Relaxed structures: bilayer HfNBr

The layers stand free in vacuum.

One layer alone (2 Br, 2 Hf and 2 N atoms), relaxed in r2SCAN+rVV10:
6
Lattice="3.6021 0 0 -1.8011 3.1195 0 0 0 32.4" pbc="T T F"
Br 0 2.08 17.831
Hf 1.801 1.04 19.805
N 0 0 20.236
N 1.801 1.04 21.957
Hf 0 0 22.388
Br 0 2.08 24.363
